Relaxed structures from a DFT study of these cases:
- trimethylamine adsorbed on amorphous SiO2 with 4.1 OH per nm²
- the reaction NMe3 → C3H9N* (which only shares a proton with the surface; NMe3 = trimethylamine) on amorphous SiO2 with 4.1 OH per nm²

They can include metastable forms and reference structures, such as a clean host or a free molecule. Learned potentials proposed many of the starting structures, and made any amorphous part.

A slab (C3H21NO60Si29), relaxed in r2SCAN+rVV10 with the first 34 atoms held:
114
Lattice="12.0481 0 0 -0.1842 12.0409 0 0 0 30" pbc="T T F"
H 6.495 8.504 6
H 1.397 2.37 6.221
H 5.891 4.253 6.189
H 11.44 11.547 6.236
O 0.269 11.59 6.618
O 0.771 2.226 6.933
O 8.161 3.645 7.092
H 10.634 4.226 7.212
Si 6.606 3.958 7.436
Si 6.571 8.685 7.449
Si 0.771 0.764 7.654
O 7.192 10.182 7.744
H 2.94 4.14 7.884
Si 9.444 3.98 8.027
O 5.941 2.668 8.148
O 7.549 7.546 8.092
O 5.076 8.57 8.086
O 2.237 0.405 8.21
O 6.488 5.182 8.481
O 9.145 0.083 8.704
O 11.695 0.874 8.784
O 9.067 5.368 8.81
O 3.884 10.753 8.875
O 9.703 2.679 8.951
Si 7.654 6.183 8.968
Si 7.948 10.878 9
Si 3.326 0.06 9.346
Si 10.2 1.178 9.301
Si 4.285 9.267 9.312
O 8.806 9.659 9.647
O 2.968 8.441 9.835
O 6.863 11.426 10.101
O 5.329 9.28 10.562
O 2.308 11.819 10.685
Si 3.016 4.291 9.329
O 3.016 5.887 9.458
O 4.472 1.163 9.661
Si 5.368 2.513 9.67
O 4.384 3.743 9.991
O 1.806 3.585 10.149
O 7.315 6.419 10.534
Si 2.855 7.019 10.567
O 6.533 2.62 10.807
O 10.352 1.095 10.903
Si 9.193 9.465 11.214
O 1.407 6.794 11.263
O 10.681 9.987 11.488
O 11.727 3.273 11.554
O 4.137 7.026 11.574
Si 1.294 3.31 11.663
O 8.996 7.953 11.712
Si 7.107 11.488 11.705
O 9.043 3.174 11.793
Si 10.453 2.358 11.923
Si 4.964 8.398 11.91
O 7.971 0.857 12.029
Si 7.607 2.429 12.011
Si 7.655 7.071 11.968
Si 2.004 0.28 12.139
O 8.176 10.354 12.105
O 1.945 1.916 12.224
O 0.326 11.784 12.364
O 6.407 7.989 12.496
O 1.689 4.58 12.628
Si 1.164 6.13 12.726
O 5.865 11.328 12.73
O 3.97 9.256 12.848
Si 11.43 10.562 12.796
O 7.94 6.025 13.156
O 11.704 6.18 13.309
O 0.248 9.314 13.342
O 2.751 11.617 13.271
O 10.738 1.813 13.412
O 7.109 2.742 13.517
O 1.971 7.16 13.709
O 10.362 11.196 13.869
Si 3.364 10.27 13.955
Si 1.169 8.44 14.357
H 7.973 10.324 14.411
Si 5.949 11.271 14.383
Si 10.291 0.671 14.457
Si 8.281 6.399 14.718
O 9.709 7.188 14.72
O 8.74 0.934 14.791
H 2.134 3.653 14.849
Si 11.198 6.571 14.839
Si 7.377 1.847 14.875
O 2.281 9.485 14.882
O 7.12 10.241 14.854
O 4.561 10.68 14.939
O 6.224 0.718 14.97
H 7.001 8.207 15.167
O 7.122 7.277 15.404
O 0.149 7.755 15.413
H 1.021 2.406 15.455
O 8.482 5.032 15.577
C 1.774 3.14 15.739
O 11.228 0.87 15.771
H 9.425 4.897 15.821
O 11.172 5.283 15.784
H 7.64 3.678 16.061
H 0.045 4.752 16.112
H 2.473 5.662 16.081
H 2.618 2.625 16.214
O 7.307 2.762 16.177
H 11.273 0.141 16.392
N 1.176 4.118 16.657
C 2.137 5.172 16.996
H 3.009 4.76 17.515
H 11.985 2.704 17.569
H 1.652 5.912 17.632
C 0.668 3.456 17.863
H 1.481 2.975 18.419
H 0.184 4.195 18.501

A slab (C3H21NO60Si29), relaxed in r2SCAN+rVV10 with the first 34 atoms held:
114
Lattice="12.0481 0 0 -0.1842 12.0409 0 0 0 30" pbc="T T F"
H 6.495 8.504 6
H 1.397 2.37 6.221
H 5.891 4.253 6.189
H 11.44 11.547 6.236
O 0.269 11.59 6.618
O 0.771 2.226 6.933
O 8.161 3.645 7.092
H 10.634 4.226 7.212
Si 6.606 3.958 7.436
Si 6.571 8.685 7.449
Si 0.771 0.764 7.654
O 7.192 10.182 7.744
H 2.94 4.14 7.884
Si 9.444 3.98 8.027
O 5.941 2.668 8.148
O 7.549 7.546 8.092
O 5.076 8.57 8.086
O 2.237 0.405 8.21
O 6.488 5.182 8.481
O 9.145 0.083 8.704
O 11.695 0.874 8.784
O 9.067 5.368 8.81
O 3.884 10.753 8.875
O 9.703 2.679 8.951
Si 7.654 6.183 8.968
Si 7.948 10.878 9
Si 3.326 0.06 9.346
Si 10.2 1.178 9.301
Si 4.285 9.267 9.312
O 8.806 9.659 9.647
O 2.968 8.441 9.835
O 6.863 11.426 10.101
O 5.329 9.28 10.562
O 2.308 11.819 10.685
Si 3.017 4.292 9.329
O 3.019 5.888 9.456
O 4.472 1.163 9.661
Si 5.368 2.513 9.67
O 4.384 3.742 9.991
O 1.805 3.587 10.149
O 7.315 6.42 10.533
Si 2.856 7.018 10.566
O 6.534 2.619 10.806
O 10.351 1.095 10.903
Si 9.192 9.464 11.214
O 1.408 6.793 11.261
O 10.68 9.989 11.488
O 11.726 3.272 11.553
O 4.137 7.026 11.574
Si 1.293 3.31 11.663
O 8.997 7.953 11.712
Si 7.105 11.488 11.705
O 9.043 3.173 11.796
Si 10.452 2.356 11.924
Si 4.964 8.398 11.911
O 7.97 0.856 12.031
Si 7.606 2.428 12.013
Si 7.655 7.071 11.968
Si 2.004 0.28 12.139
O 8.174 10.353 12.106
O 1.945 1.917 12.224
O 0.325 11.785 12.363
O 6.407 7.988 12.497
O 1.687 4.58 12.629
Si 1.163 6.131 12.724
O 5.863 11.327 12.728
O 3.969 9.256 12.847
Si 11.43 10.562 12.796
O 7.942 6.023 13.154
O 11.703 6.183 13.305
O 0.249 9.314 13.339
O 2.75 11.618 13.271
O 10.74 1.811 13.413
O 7.105 2.742 13.517
O 1.971 7.161 13.707
O 10.364 11.196 13.871
Si 3.363 10.27 13.954
Si 1.168 8.44 14.356
H 7.965 10.305 14.39
Si 5.948 11.268 14.381
Si 10.29 0.671 14.459
Si 8.284 6.39 14.718
O 9.709 7.185 14.721
O 8.741 0.942 14.792
H 2.117 3.628 14.833
Si 11.2 6.57 14.839
O 7.119 10.237 14.849
Si 7.374 1.848 14.875
O 2.28 9.485 14.881
O 4.56 10.681 14.939
O 6.226 0.715 14.969
H 6.997 8.191 15.172
O 7.123 7.261 15.408
O 0.147 7.758 15.411
H 0.996 2.401 15.461
O 8.492 5.02 15.569
C 1.762 3.127 15.73
O 11.225 0.865 15.776
H 9.436 4.887 15.812
O 11.182 5.28 15.78
H 2.487 5.645 16.037
H 7.637 3.676 16.065
H 0.063 4.747 16.111
H 2.604 2.607 16.201
O 7.293 2.763 16.178
H 11.321 0.113 16.363
N 1.184 4.119 16.647
C 2.16 5.168 16.962
H 3.035 4.751 17.472
H 11.995 2.724 17.592
H 1.691 5.919 17.598
C 0.688 3.472 17.867
H 1.506 2.99 18.415
H 0.221 4.221 18.506

A slab (C3H21NO60Si29), relaxed in r2SCAN+rVV10 with the first 34 atoms held:
114
Lattice="12.0481 0 0 -0.1842 12.0409 0 0 0 30" pbc="T T F"
H 6.495 8.504 6
H 1.397 2.37 6.221
H 5.891 4.253 6.189
H 11.44 11.547 6.236
O 0.269 11.59 6.618
O 0.771 2.226 6.933
O 8.161 3.645 7.092
H 10.634 4.226 7.212
Si 6.606 3.958 7.436
Si 6.571 8.685 7.449
Si 0.771 0.764 7.654
O 7.192 10.182 7.744
H 2.94 4.14 7.884
Si 9.444 3.98 8.027
O 5.941 2.668 8.148
O 7.549 7.546 8.092
O 5.076 8.57 8.086
O 2.237 0.405 8.21
O 6.488 5.182 8.481
O 9.145 0.083 8.704
O 11.695 0.874 8.784
O 9.067 5.368 8.81
O 3.884 10.753 8.875
O 9.703 2.679 8.951
Si 7.654 6.183 8.968
Si 7.948 10.878 9
Si 3.326 0.06 9.346
Si 10.2 1.178 9.301
Si 4.285 9.267 9.312
O 8.806 9.659 9.647
O 2.968 8.441 9.835
O 6.863 11.426 10.101
O 5.329 9.28 10.562
O 2.308 11.819 10.685
Si 3.019 4.296 9.33
O 3.029 5.893 9.453
O 4.472 1.163 9.661
Si 5.369 2.513 9.67
O 4.386 3.743 9.991
O 1.809 3.603 10.162
O 7.316 6.42 10.534
Si 2.858 7.017 10.567
O 6.535 2.621 10.806
O 10.356 1.097 10.903
Si 9.195 9.465 11.212
O 1.413 6.777 11.264
O 10.686 9.987 11.477
O 11.73 3.276 11.557
O 4.138 7.029 11.577
Si 1.297 3.316 11.674
O 8.999 7.953 11.711
Si 7.111 11.49 11.704
O 9.047 3.176 11.792
Si 10.457 2.359 11.924
Si 4.966 8.4 11.911
O 7.976 0.858 12.025
Si 7.612 2.429 12.009
Si 7.657 7.073 11.967
Si 2.007 0.284 12.138
O 8.178 10.354 12.104
O 1.95 1.919 12.223
O 0.328 11.79 12.362
O 6.41 7.991 12.496
O 1.685 4.576 12.656
Si 1.168 6.13 12.736
O 5.871 11.334 12.733
O 3.975 9.261 12.849
Si 11.431 10.565 12.785
O 7.943 6.029 13.158
O 11.708 6.188 13.322
O 0.253 9.32 13.331
O 2.757 11.623 13.268
O 10.741 1.812 13.412
O 7.115 2.742 13.516
O 1.975 7.175 13.703
O 10.357 11.192 13.853
Si 3.371 10.279 13.953
Si 1.175 8.455 14.349
H 7.981 10.33 14.419
Si 5.955 11.276 14.385
Si 10.297 0.665 14.452
Si 8.285 6.411 14.717
O 9.71 7.208 14.713
O 8.745 0.928 14.787
Si 11.2 6.598 14.845
Si 7.387 1.847 14.873
O 2.284 9.498 14.88
O 7.124 10.244 14.856
O 4.566 10.686 14.94
O 6.231 0.722 14.976
H 7.002 8.215 15.163
H 2.407 4.461 15.255
O 7.125 7.286 15.403
O 0.157 7.779 15.414
O 8.494 5.047 15.58
O 11.237 0.843 15.763
H 9.433 4.923 15.841
O 11.178 5.33 15.818
H 1.085 2.633 16.059
H 7.661 3.683 16.052
O 7.329 2.767 16.173
H 2.479 5.978 16.172
C 2.429 4.893 16.256
H 0.055 4.972 16.301
H 11.251 0.121 16.393
H 3.326 4.534 16.774
N 1.212 4.511 16.98
C 1.092 3.054 17.063
H 0.149 2.796 17.543
H 1.924 2.62 17.631
H 1.218 6.211 18.2
C 1.176 5.128 18.307
H 0.242 4.859 18.802
H 2.019 4.793 18.924

A slab (C3H21NO60Si29), relaxed in r2SCAN+rVV10 with the first 34 atoms held:
114
Lattice="12.0481 0 0 -0.1842 12.0409 0 0 0 30" pbc="T T F"
H 6.495 8.504 6
H 1.397 2.37 6.221
H 5.891 4.253 6.189
H 11.44 11.547 6.236
O 0.269 11.59 6.618
O 0.771 2.226 6.933
O 8.161 3.645 7.092
H 10.634 4.226 7.212
Si 6.606 3.958 7.436
Si 6.571 8.685 7.449
Si 0.771 0.764 7.654
O 7.192 10.182 7.744
H 2.94 4.14 7.884
Si 9.444 3.98 8.027
O 5.941 2.668 8.148
O 7.549 7.546 8.092
O 5.076 8.57 8.086
O 2.237 0.405 8.21
O 6.488 5.182 8.481
O 9.145 0.083 8.704
O 11.695 0.874 8.784
O 9.067 5.368 8.81
O 3.884 10.753 8.875
O 9.703 2.679 8.951
Si 7.654 6.183 8.968
Si 7.948 10.878 9
Si 3.326 0.06 9.346
Si 10.2 1.178 9.301
Si 4.285 9.267 9.312
O 8.806 9.659 9.647
O 2.968 8.441 9.835
O 6.863 11.426 10.101
O 5.329 9.28 10.562
O 2.308 11.819 10.685
Si 3.019 4.293 9.329
O 3.026 5.888 9.455
O 4.472 1.162 9.662
Si 5.369 2.512 9.669
O 4.385 3.741 9.992
O 1.807 3.59 10.152
O 7.312 6.42 10.532
Si 2.859 7.018 10.566
O 6.535 2.619 10.805
O 10.353 1.096 10.903
Si 9.19 9.461 11.213
O 1.411 6.789 11.257
O 10.679 9.984 11.485
O 11.726 3.273 11.552
O 4.138 7.027 11.575
Si 1.292 3.312 11.663
O 8.994 7.95 11.71
Si 7.107 11.489 11.705
O 9.044 3.174 11.799
Si 10.453 2.357 11.924
Si 4.966 8.398 11.911
O 7.976 0.856 12.026
Si 7.608 2.427 12.01
Si 7.655 7.066 11.968
Si 2 0.28 12.137
O 8.172 10.351 12.107
O 1.943 1.917 12.227
O 0.32 11.787 12.356
O 6.408 7.988 12.499
O 1.681 4.579 12.635
Si 1.154 6.134 12.721
O 5.865 11.338 12.733
O 3.974 9.259 12.85
Si 11.432 10.558 12.789
O 7.937 6.015 13.15
O 11.694 6.202 13.287
O 0.26 9.317 13.331
O 2.741 11.615 13.273
O 10.744 1.81 13.413
O 7.103 2.735 13.515
O 1.971 7.154 13.709
O 10.367 11.19 13.865
Si 3.359 10.268 13.955
Si 10.29 0.663 14.449
Si 1.163 8.433 14.355
H 7.948 10.287 14.378
Si 5.944 11.274 14.385
Si 8.295 6.378 14.714
O 9.703 7.201 14.702
O 8.741 0.93 14.782
H 2.091 3.64 14.817
Si 11.188 6.556 14.836
Si 7.381 1.846 14.874
O 2.279 9.477 14.882
O 7.11 10.239 14.854
O 4.551 10.692 14.941
O 6.226 0.72 14.983
H 6.983 8.152 15.18
H 0.975 2.381 15.402
O 7.119 7.225 15.417
O 0.14 7.755 15.406
O 8.538 5.009 15.556
C 1.733 3.105 15.694
O 11.222 0.851 15.774
H 9.506 4.902 15.767
O 11.178 5.264 15.75
H 7.699 3.674 16.048
H 0.204 4.607 16.149
H 2.422 5.629 16.08
H 2.571 2.592 16.173
O 7.328 2.77 16.171
H 11.294 0.089 16.351
N 1.131 4.071 16.635
C 2.084 5.139 16.992
H 11.926 2.645 17.508
H 2.943 4.72 17.518
H 1.576 5.868 17.62
C 0.6 3.392 17.831
H 1.412 2.914 18.383
H 0.105 4.129 18.461

A slab (C3H21NO60Si29), relaxed in r2SCAN+rVV10 with the first 34 atoms held:
114
Lattice="12.0481 0 0 -0.1842 12.0409 0 0 0 30" pbc="T T F"
H 6.495 8.504 6
H 1.397 2.37 6.221
H 5.891 4.253 6.189
H 11.44 11.547 6.236
O 0.269 11.59 6.618
O 0.771 2.226 6.933
O 8.161 3.645 7.092
H 10.634 4.226 7.212
Si 6.606 3.958 7.436
Si 6.571 8.685 7.449
Si 0.771 0.764 7.654
O 7.192 10.182 7.744
H 2.94 4.14 7.884
Si 9.444 3.98 8.027
O 5.941 2.668 8.148
O 7.549 7.546 8.092
O 5.076 8.57 8.086
O 2.237 0.405 8.21
O 6.488 5.182 8.481
O 9.145 0.083 8.704
O 11.695 0.874 8.784
O 9.067 5.368 8.81
O 3.884 10.753 8.875
O 9.703 2.679 8.951
Si 7.654 6.183 8.968
Si 7.948 10.878 9
Si 3.326 0.06 9.346
Si 10.2 1.178 9.301
Si 4.285 9.267 9.312
O 8.806 9.659 9.647
O 2.968 8.441 9.835
O 6.863 11.426 10.101
O 5.329 9.28 10.562
O 2.308 11.819 10.685
Si 3.021 4.295 9.327
O 3.032 5.893 9.444
O 4.472 1.164 9.661
Si 5.369 2.514 9.672
O 4.386 3.745 9.991
O 1.81 3.601 10.155
O 7.324 6.417 10.538
Si 2.853 7.015 10.559
O 6.528 2.626 10.816
O 10.355 1.097 10.902
O 1.401 6.763 11.244
Si 9.194 9.472 11.216
O 10.68 9.998 11.495
O 11.734 3.277 11.55
O 4.128 7.027 11.575
Si 1.302 3.311 11.668
O 8.998 7.96 11.718
Si 7.108 11.494 11.704
O 9.045 3.184 11.776
Si 10.454 2.365 11.913
Si 4.957 8.399 11.909
O 7.971 0.864 12.026
Si 7.613 2.436 12.013
Si 7.653 7.08 11.97
Si 2.012 0.282 12.141
O 8.178 10.362 12.104
O 1.955 1.917 12.217
O 0.334 11.787 12.366
O 6.402 7.995 12.49
O 1.696 4.572 12.646
Si 1.173 6.121 12.719
O 5.865 11.333 12.727
O 3.967 9.258 12.847
Si 11.428 10.576 12.804
O 7.93 6.057 13.183
O 11.712 6.135 13.328
O 2.763 11.622 13.269
O 10.726 1.83 13.405
O 0.227 9.318 13.357
O 7.144 2.749 13.53
O 1.957 7.193 13.666
H 4.242 5.33 13.917
O 10.378 11.217 13.882
Si 3.37 10.275 13.956
Si 1.171 8.453 14.354
Si 5.952 11.283 14.378
Si 10.311 0.694 14.468
H 8.02 10.443 14.51
H 4.174 3.017 14.572
Si 8.23 6.471 14.742
O 8.747 0.892 14.794
Si 11.2 6.587 14.824
O 9.711 7.171 14.754
Si 7.409 1.839 14.876
O 2.282 9.493 14.88
O 7.136 10.267 14.854
O 4.574 10.677 14.936
O 6.234 0.73 14.959
C 4.298 5.614 14.97
H 4.851 6.55 15.053
H 7.075 8.396 15.12
H 3.267 5.787 15.333
O 7.136 7.46 15.369
O 0.161 7.737 15.408
C 4.209 3.336 15.616
N 4.957 4.573 15.731
O 8.3 5.141 15.667
O 11.259 0.955 15.754
O 11.12 5.293 15.814
H 11.865 4.696 15.908
H 3.166 3.452 15.972
H 9.196 4.906 15.95
H 7.417 3.692 16.058
H 4.685 2.552 16.204
O 7.426 2.725 16.2
H 11.114 0.444 16.552
C 5.08 4.968 17.124
H 5.662 5.888 17.193
H 4.093 5.143 17.592
H 5.591 4.183 17.685

A slab (C3H21NO60Si29), relaxed in r2SCAN+rVV10 with the first 34 atoms held:
114
Lattice="12.0481 0 0 -0.1842 12.0409 0 0 0 30" pbc="T T F"
H 6.495 8.504 6
H 1.397 2.37 6.221
H 5.891 4.253 6.189
H 11.44 11.547 6.236
O 0.269 11.59 6.618
O 0.771 2.226 6.933
O 8.161 3.645 7.092
H 10.634 4.226 7.212
Si 6.606 3.958 7.436
Si 6.571 8.685 7.449
Si 0.771 0.764 7.654
O 7.192 10.182 7.744
H 2.94 4.14 7.884
Si 9.444 3.98 8.027
O 5.941 2.668 8.148
O 7.549 7.546 8.092
O 5.076 8.57 8.086
O 2.237 0.405 8.21
O 6.488 5.182 8.481
O 9.145 0.083 8.704
O 11.695 0.874 8.784
O 9.067 5.368 8.81
O 3.884 10.753 8.875
O 9.703 2.679 8.951
Si 7.654 6.183 8.968
Si 7.948 10.878 9
Si 3.326 0.06 9.346
Si 10.2 1.178 9.301
Si 4.285 9.267 9.312
O 8.806 9.659 9.647
O 2.968 8.441 9.835
O 6.863 11.426 10.101
O 5.329 9.28 10.562
O 2.308 11.819 10.685
Si 3.019 4.292 9.329
O 3.023 5.888 9.455
O 4.472 1.162 9.661
Si 5.369 2.512 9.67
O 4.385 3.742 9.992
O 1.808 3.586 10.15
O 7.313 6.419 10.532
Si 2.858 7.018 10.566
O 6.535 2.616 10.804
O 10.353 1.096 10.903
Si 9.191 9.461 11.214
O 1.409 6.791 11.256
O 10.679 9.985 11.487
O 11.727 3.273 11.55
O 4.138 7.027 11.574
Si 1.293 3.312 11.662
O 8.995 7.95 11.709
Si 7.107 11.488 11.706
O 9.043 3.174 11.796
Si 10.453 2.358 11.923
Si 4.966 8.397 11.911
O 7.975 0.855 12.029
Si 7.608 2.426 12.011
Si 7.656 7.066 11.969
Si 2 0.279 12.138
O 8.172 10.351 12.105
O 1.943 1.916 12.227
O 0.32 11.786 12.36
O 6.409 7.987 12.498
O 1.685 4.58 12.63
Si 1.156 6.134 12.72
O 5.865 11.334 12.732
O 3.974 9.258 12.85
Si 11.428 10.56 12.794
O 7.941 6.016 13.151
O 11.697 6.197 13.292
O 0.251 9.318 13.341
O 2.743 11.615 13.272
O 10.743 1.814 13.413
O 7.102 2.739 13.514
O 1.971 7.158 13.705
O 10.357 11.196 13.863
Si 3.36 10.267 13.955
Si 1.162 8.433 14.357
H 7.96 10.3 14.398
Si 5.946 11.274 14.385
Si 10.287 0.67 14.452
Si 8.298 6.378 14.715
O 9.709 7.196 14.706
O 8.742 0.945 14.794
H 2.087 3.657 14.808
Si 11.194 6.551 14.841
Si 7.375 1.853 14.876
O 2.28 9.477 14.882
O 7.113 10.241 14.856
O 4.554 10.69 14.94
O 6.226 0.72 14.978
H 6.991 8.157 15.179
H 0.977 2.391 15.387
O 7.124 7.23 15.415
O 0.145 7.75 15.41
O 8.535 5.007 15.557
C 1.735 3.113 15.681
O 11.226 0.854 15.771
H 9.499 4.898 15.774
O 11.185 5.259 15.757
H 2.577 2.595 16.148
H 7.678 3.68 16.054
H 2.423 5.639 16.087
O 7.301 2.779 16.171
H 0.205 4.612 16.157
H 11.278 0.1 16.362
N 1.141 4.07 16.636
C 2.1 5.131 16.995
H 11.938 2.639 17.506
H 2.97 4.7 17.496
H 1.607 5.848 17.648
C 0.62 3.379 17.83
H 1.435 2.889 18.367
H 0.136 4.109 18.475

A slab (H12O60Si29), relaxed in r2SCAN+rVV10 with the first 34 atoms held:
101
Lattice="12.0481 0 0 -0.1842 12.0409 0 0 0 30" pbc="T T F"
H 6.495 8.504 6
H 1.397 2.37 6.221
H 5.891 4.253 6.189
H 11.44 11.547 6.236
O 0.269 11.59 6.618
O 0.771 2.226 6.933
O 8.161 3.645 7.092
H 10.634 4.226 7.212
Si 6.606 3.958 7.436
Si 6.571 8.685 7.449
Si 0.771 0.764 7.654
O 7.192 10.182 7.744
H 2.94 4.14 7.884
Si 9.444 3.98 8.027
O 5.941 2.668 8.148
O 7.549 7.546 8.092
O 5.076 8.57 8.086
O 2.237 0.405 8.21
O 6.488 5.182 8.481
O 9.145 0.083 8.704
O 11.695 0.874 8.784
O 9.067 5.368 8.81
O 3.884 10.753 8.875
O 9.703 2.679 8.951
Si 7.654 6.183 8.968
Si 7.948 10.878 9
Si 3.326 0.06 9.346
Si 10.2 1.178 9.301
Si 4.285 9.267 9.312
O 8.806 9.659 9.647
O 2.968 8.441 9.835
O 6.863 11.426 10.101
O 5.329 9.28 10.562
O 2.308 11.819 10.685
Si 3.017 4.295 9.329
O 3.014 5.891 9.456
O 4.471 1.165 9.66
Si 5.367 2.515 9.67
O 4.386 3.748 9.988
O 1.809 3.595 10.157
O 7.322 6.419 10.536
Si 2.854 7.019 10.569
O 6.529 2.623 10.811
O 10.352 1.095 10.902
Si 9.196 9.472 11.215
O 1.409 6.783 11.275
O 11.73 3.278 11.549
O 10.682 9.994 11.5
O 4.136 7.027 11.575
Si 1.298 3.309 11.669
O 9.001 7.959 11.715
Si 7.107 11.491 11.705
O 9.043 3.181 11.775
Si 10.452 2.364 11.913
Si 4.961 8.4 11.91
O 7.966 0.861 12.034
Si 7.61 2.434 12.011
Si 7.655 7.082 11.966
Si 2.011 0.279 12.142
O 8.179 10.361 12.103
O 1.947 1.913 12.218
O 0.336 11.779 12.373
O 6.407 7.997 12.49
O 1.69 4.569 12.649
Si 1.18 6.119 12.741
O 5.864 11.322 12.725
O 3.965 9.254 12.847
Si 11.428 10.57 12.812
O 7.94 6.05 13.17
O 11.715 6.14 13.345
O 2.766 11.62 13.268
O 10.726 1.83 13.404
O 0.229 9.308 13.362
O 7.136 2.757 13.523
O 1.967 7.169 13.714
O 10.37 11.217 13.884
Si 3.372 10.274 13.956
Si 1.175 8.45 14.366
Si 5.954 11.276 14.377
Si 10.308 0.698 14.47
H 8.013 10.407 14.478
Si 8.236 6.458 14.73
O 8.75 0.931 14.809
Si 11.197 6.604 14.834
O 9.705 7.181 14.756
O 6.23 0.726 14.95
Si 7.389 1.848 14.876
O 2.283 9.497 14.882
O 7.137 10.26 14.853
O 4.575 10.672 14.936
H 7.028 8.338 15.131
O 7.112 7.401 15.367
O 0.154 7.752 15.422
O 8.346 5.107 15.629
O 11.265 0.953 15.75
O 11.11 5.316 15.834
H 11.854 4.721 15.944
H 9.251 4.926 15.93
H 7.541 3.696 16.069
O 7.318 2.752 16.186
H 11.201 0.371 16.509
